Relaxed structures from a DFT study of these cases:
- N in place of one Ir atom in the top plane of the Ir(111) surface
- N in place of one Ir atom 2.2 Å below the Ir(111) surface
- N in place of one Ir atom 4.4 Å below the Ir(111) surface

They can include metastable forms, forms that only their symmetry keeps from distorting, and reference structures, such as a clean host or a free molecule. Many lattices were held, and may come from another functional. Learned potentials proposed many of the starting structures, and made any amorphous part.

A slab (53 Ir and 1 N atoms), relaxed in rev-vdW-DF2 with the first 18 atoms held:
54
Lattice="8.1915 0 0 -4.0958 7.0941 0 0 0 24.6" pbc="T T F"
Ir 1.365 0.788 5.5
Ir 4.096 0.788 5.5
Ir 6.826 0.788 5.5
Ir 0 3.153 5.5
Ir 2.731 3.153 5.5
Ir 5.461 3.153 5.5
Ir -1.365 5.518 5.5
Ir 1.365 5.518 5.5
Ir 4.096 5.518 5.5
Ir 0 0 7.73
Ir 2.731 0 7.73
Ir 5.461 0 7.73
Ir -1.365 2.365 7.73
Ir 1.365 2.365 7.73
Ir 4.096 2.365 7.73
Ir -2.73 4.729 7.73
Ir 0 4.729 7.73
Ir 2.73 4.729 7.73
Ir 0 1.574 9.934
Ir 2.732 1.577 9.935
Ir 5.459 1.576 9.93
Ir 1.369 3.941 9.937
Ir 4.095 3.939 9.93
Ir -2.732 6.307 9.934
Ir 0.002 6.309 9.937
Ir 2.735 6.309 9.936
Ir -1.367 3.94 9.968
Ir 1.365 0.788 12.167
Ir 4.095 0.785 12.171
Ir 6.826 0.787 12.165
Ir 0.003 3.147 12.175
Ir 2.728 3.154 12.171
Ir 5.46 3.152 12.172
Ir -1.369 5.523 12.175
Ir 1.354 5.511 12.161
Ir 4.095 5.517 12.165
Ir 0.013 0.007 14.381
Ir 2.73 0.04 14.417
Ir 5.442 0.007 14.379
Ir 1.4 2.344 14.416
Ir 4.064 2.346 14.372
Ir 6.8 2.359 14.39
Ir -0.007 4.725 14.361
Ir 2.727 4.709 14.379
Ir 5.444 4.709 14.39
Ir 0.02 1.57 16.535
Ir -1.308 3.974 16.542
Ir 1.331 3.97 16.532
Ir -2.726 6.324 16.535
Ir 0.009 6.261 16.532
Ir 5.52 1.545 16.634
Ir 4.098 4.005 16.634
Ir 2.729 6.304 16.573
N 4.368 2.52 17.725

A slab (53 Ir and 1 N atoms), relaxed in rev-vdW-DF2 with the first 18 atoms held:
54
Lattice="8.1915 0 0 -4.0958 7.0941 0 0 0 24.6" pbc="T T F"
Ir 1.365 0.788 5.5
Ir 4.096 0.788 5.5
Ir 6.826 0.788 5.5
Ir 0 3.153 5.5
Ir 2.731 3.153 5.5
Ir 5.461 3.153 5.5
Ir -1.365 5.518 5.5
Ir 1.365 5.518 5.5
Ir 4.096 5.518 5.5
Ir 0 0 7.73
Ir 2.731 0 7.73
Ir 5.461 0 7.73
Ir -1.365 2.365 7.73
Ir 1.365 2.365 7.73
Ir 4.096 2.365 7.73
Ir -2.73 4.729 7.73
Ir 0 4.729 7.73
Ir 2.73 4.729 7.73
Ir 0.001 1.576 9.932
Ir 2.731 1.581 9.935
Ir 5.461 1.576 9.932
Ir 1.369 3.942 9.932
Ir 4.092 3.942 9.932
Ir -2.735 6.31 9.941
Ir 0.004 6.309 9.941
Ir 2.731 6.31 9.935
Ir -1.365 3.94 9.967
Ir 1.365 0.793 12.176
Ir 4.097 0.792 12.176
Ir 6.827 0.79 12.163
Ir 0.002 3.156 12.173
Ir 2.731 3.151 12.165
Ir 5.46 3.156 12.173
Ir -1.365 5.537 12.154
Ir 1.359 5.514 12.172
Ir 4.103 5.514 12.172
Ir -1.364 2.374 14.349
Ir 2.732 0.026 14.413
Ir 1.405 2.362 14.416
Ir 4.057 2.362 14.416
Ir 0.006 4.713 14.384
Ir 2.731 4.713 14.364
Ir 5.457 4.713 14.384
Ir -4.07 7.09 14.385
Ir 1.343 7.09 14.385
Ir -0.053 1.546 16.525
Ir 5.518 1.548 16.525
Ir -2.739 6.277 16.528
Ir 0.011 6.278 16.528
Ir -1.364 3.944 16.555
Ir 2.732 6.356 16.552
Ir 1.303 3.902 16.675
Ir 4.16 3.901 16.675
N 2.731 3.455 17.765

A slab (53 Ir and 1 N atoms), relaxed in rev-vdW-DF2 with the first 18 atoms held:
54
Lattice="8.1915 0 0 -4.0958 7.0941 0 0 0 24.6" pbc="T T F"
Ir 1.365 0.788 5.5
Ir 4.096 0.788 5.5
Ir 6.826 0.788 5.5
Ir 0 3.153 5.5
Ir 2.731 3.153 5.5
Ir 5.461 3.153 5.5
Ir -1.365 5.518 5.5
Ir 1.365 5.518 5.5
Ir 4.096 5.518 5.5
Ir 0 0 7.73
Ir 2.731 0 7.73
Ir 5.461 0 7.73
Ir -1.365 2.365 7.73
Ir 1.365 2.365 7.73
Ir 4.096 2.365 7.73
Ir -2.73 4.729 7.73
Ir 0 4.729 7.73
Ir 2.73 4.729 7.73
Ir 0.003 1.575 9.932
Ir 2.731 1.577 9.938
Ir 5.462 1.578 9.928
Ir 1.367 3.937 9.937
Ir 4.097 3.941 9.928
Ir -2.731 6.31 9.932
Ir -0.003 6.31 9.937
Ir 2.736 6.309 9.94
Ir -1.365 3.942 9.966
Ir 1.36 5.515 12.132
Ir 1.364 0.788 12.164
Ir 4.1 0.789 12.175
Ir 6.826 0.791 12.171
Ir 0.011 3.153 12.178
Ir 2.733 3.157 12.176
Ir 5.457 3.15 12.174
Ir -1.36 5.527 12.179
Ir 4.098 5.517 12.171
Ir 0.009 0.005 14.386
Ir 2.735 0.041 14.416
Ir 5.451 0.007 14.372
Ir 1.403 2.349 14.416
Ir 4.075 2.353 14.397
Ir 6.819 2.372 14.364
Ir -0.015 4.721 14.364
Ir 2.731 4.719 14.372
Ir 5.464 4.72 14.364
Ir 0.054 1.554 16.531
Ir 1.341 3.966 16.53
Ir 0.009 6.273 16.53
Ir -2.723 6.364 16.531
Ir 5.49 1.519 16.631
Ir 4.059 3.996 16.631
Ir 2.71 6.295 16.565
Ir -1.328 3.964 16.652
N 5.417 3.128 17.741

A slab (53 Ir and 1 N atoms), relaxed in rev-vdW-DF2 with the first 18 atoms held:
54
Lattice="8.1915 0 0 -4.0958 7.0941 0 0 0 24.6" pbc="T T F"
Ir 1.365 0.788 5.5
Ir 4.096 0.788 5.5
Ir 6.826 0.788 5.5
Ir 0 3.153 5.5
Ir 2.731 3.153 5.5
Ir 5.461 3.153 5.5
Ir -1.365 5.518 5.5
Ir 1.365 5.518 5.5
Ir 4.096 5.518 5.5
Ir 0 0 7.73
Ir 2.731 0 7.73
Ir 5.461 0 7.73
Ir -1.365 2.365 7.73
Ir 1.365 2.365 7.73
Ir 4.096 2.365 7.73
Ir -2.73 4.729 7.73
Ir 0 4.729 7.73
Ir 2.73 4.729 7.73
Ir -0.006 1.573 9.941
Ir 2.737 1.573 9.941
Ir 5.461 1.575 9.937
Ir -1.362 3.939 9.933
Ir 1.365 3.949 9.941
Ir 4.093 3.939 9.933
Ir -2.73 6.309 9.933
Ir 0.002 6.307 9.937
Ir 2.729 6.307 9.937
Ir 1.365 0.786 12.166
Ir 4.117 0.776 12.186
Ir 6.805 0.776 12.186
Ir 5.461 3.136 12.167
Ir -0.002 3.154 12.166
Ir 2.733 3.154 12.166
Ir -1.351 5.526 12.167
Ir 1.365 5.542 12.186
Ir 4.081 5.526 12.167
Ir 2.745 0.008 14.349
Ir 8.177 0.008 14.35
Ir 4.097 2.348 14.35
Ir 6.825 2.349 14.35
Ir 0.014 4.739 14.35
Ir 2.717 4.739 14.35
Ir 1.365 2.366 14.352
Ir -2.731 4.73 14.389
N 5.461 0 15.537
Ir 0.012 1.583 16.523
Ir 2.719 1.583 16.523
Ir -1.37 3.944 16.547
Ir 1.365 3.928 16.523
Ir 4.101 3.944 16.547
Ir -2.73 6.301 16.547
Ir 5.461 1.649 16.596
Ir -0.063 6.269 16.596
Ir 2.794 6.27 16.597

A slab (53 Ir and 1 N atoms), relaxed in rev-vdW-DF2 with the first 18 atoms held:
54
Lattice="8.1915 0 0 -4.0958 7.0941 0 0 0 24.6" pbc="T T F"
Ir 1.365 0.788 5.5
Ir 4.096 0.788 5.5
Ir 6.826 0.788 5.5
Ir 0 3.153 5.5
Ir 2.731 3.153 5.5
Ir 5.461 3.153 5.5
Ir -1.365 5.518 5.5
Ir 1.365 5.518 5.5
Ir 4.096 5.518 5.5
Ir 0 0 7.73
Ir 2.731 0 7.73
Ir 5.461 0 7.73
Ir -1.365 2.365 7.73
Ir 1.365 2.365 7.73
Ir 4.096 2.365 7.73
Ir -2.73 4.729 7.73
Ir 0 4.729 7.73
Ir 2.73 4.729 7.73
Ir -0.004 1.572 9.937
Ir 2.735 1.572 9.937
Ir 5.461 1.573 9.938
Ir -1.364 3.938 9.938
Ir 1.365 3.942 9.939
Ir 4.095 3.938 9.938
Ir -2.731 6.303 9.938
Ir -0.001 6.304 9.934
Ir 2.731 6.304 9.934
Ir 1.365 0.794 12.171
Ir 4.096 0.768 12.159
Ir 6.826 0.768 12.159
Ir 5.461 3.142 12.154
Ir 0.007 3.159 12.172
Ir 2.723 3.159 12.172
Ir -1.352 5.523 12.172
Ir 1.365 5.543 12.179
Ir 4.082 5.523 12.172
Ir -1.337 2.363 14.353
Ir 1.365 2.36 14.382
Ir 4.067 2.363 14.353
Ir -2.731 4.737 14.401
Ir 0.042 4.791 14.37
Ir 2.688 4.791 14.37
Ir -1.363 7.07 14.385
Ir 4.094 7.07 14.385
N 5.461 0.985 14.752
Ir 1.365 3.936 16.529
Ir 0.011 6.274 16.53
Ir 2.718 6.274 16.53
Ir 5.461 1.492 16.622
Ir -0.002 1.551 16.567
Ir 2.732 1.551 16.566
Ir -1.348 3.965 16.559
Ir 4.078 3.966 16.559
Ir -2.73 6.3 16.56

A slab (53 Ir and 1 N atoms), relaxed in rev-vdW-DF2 with the first 18 atoms held:
54
Lattice="8.1915 0 0 -4.0958 7.0941 0 0 0 24.6" pbc="T T F"
Ir 1.365 0.788 5.5
Ir 4.096 0.788 5.5
Ir 6.826 0.788 5.5
Ir 0 3.153 5.5
Ir 2.731 3.153 5.5
Ir 5.461 3.153 5.5
Ir -1.365 5.518 5.5
Ir 1.365 5.518 5.5
Ir 4.096 5.518 5.5
Ir 0 0 7.73
Ir 2.731 0 7.73
Ir 5.461 0 7.73
Ir -1.365 2.365 7.73
Ir 1.365 2.365 7.73
Ir 4.096 2.365 7.73
Ir -2.73 4.729 7.73
Ir 0 4.729 7.73
Ir 2.73 4.729 7.73
Ir -0.008 1.58 9.934
Ir 2.746 1.575 9.936
Ir 5.469 1.572 9.935
Ir -1.347 3.916 9.937
Ir 4.105 3.929 9.936
Ir -2.672 6.272 9.919
Ir 0.03 6.302 9.937
Ir 2.724 6.311 9.934
Ir 1.361 3.944 9.95
N -2.228 6.016 11.852
Ir 1.381 0.824 12.189
Ir 4.121 0.795 12.169
Ir 6.815 0.795 12.171
Ir 5.468 3.128 12.169
Ir -0.037 3.214 12.17
Ir 2.717 3.161 12.168
Ir 1.293 5.519 12.17
Ir 4.073 5.486 12.189
Ir -1.364 2.379 14.37
Ir 1.355 2.372 14.369
Ir 4.086 2.37 14.376
Ir -2.707 4.728 14.404
Ir -0.034 4.748 14.374
Ir 2.719 4.734 14.369
Ir -4.085 7.088 14.402
Ir -1.352 7.073 14.404
Ir 1.353 7.085 14.37
Ir -0.006 1.584 16.559
Ir 2.725 1.599 16.557
Ir 5.462 1.576 16.551
Ir -1.365 3.949 16.58
Ir 1.379 3.933 16.564
Ir 4.072 3.935 16.557
Ir -2.726 6.304 16.581
Ir -0.006 6.301 16.58
Ir 2.72 6.307 16.559

A slab (53 Ir and 1 N atoms), relaxed in rev-vdW-DF2 with the first 18 atoms held:
54
Lattice="8.1915 0 0 -4.0958 7.0941 0 0 0 24.6" pbc="T T F"
Ir 1.365 0.788 5.5
Ir 4.096 0.788 5.5
Ir 6.826 0.788 5.5
Ir 0 3.153 5.5
Ir 2.731 3.153 5.5
Ir 5.461 3.153 5.5
Ir -1.365 5.518 5.5
Ir 1.365 5.518 5.5
Ir 4.096 5.518 5.5
Ir 0 0 7.73
Ir 2.731 0 7.73
Ir 5.461 0 7.73
Ir -1.365 2.365 7.73
Ir 1.365 2.365 7.73
Ir 4.096 2.365 7.73
Ir -2.73 4.729 7.73
Ir 0 4.729 7.73
Ir 2.73 4.729 7.73
Ir 0.003 1.579 9.94
Ir 2.726 1.56 9.945
Ir 5.468 1.572 9.938
Ir -1.38 3.945 9.922
Ir 1.356 3.946 9.926
Ir 4.107 3.953 9.945
Ir -2.721 6.3 9.945
Ir -0.011 6.316 9.922
Ir 2.73 6.301 9.94
Ir -0.017 3.126 12.147
Ir 1.38 5.546 12.148
Ir 1.406 0.722 12.162
Ir 4.085 0.817 12.162
Ir 6.842 0.779 12.167
Ir 2.743 3.146 12.164
Ir 5.431 3.148 12.162
Ir 4.173 5.516 12.162
N -0.526 5.033 12.437
Ir 2.712 0.009 14.397
Ir 5.451 0.013 14.377
Ir 1.373 2.358 14.381
Ir 4.093 2.366 14.378
Ir 6.81 2.367 14.378
Ir 2.739 4.727 14.382
Ir 5.444 4.741 14.397
Ir -0.036 4.75 14.377
Ir -4.085 7.088 14.36
Ir -0.005 1.574 16.556
Ir 2.728 1.599 16.563
Ir 5.45 1.583 16.559
Ir -1.35 3.94 16.558
Ir 1.359 3.945 16.583
Ir 4.075 3.932 16.563
Ir -2.731 6.307 16.573
Ir 0.009 6.294 16.558
Ir 2.73 6.311 16.556
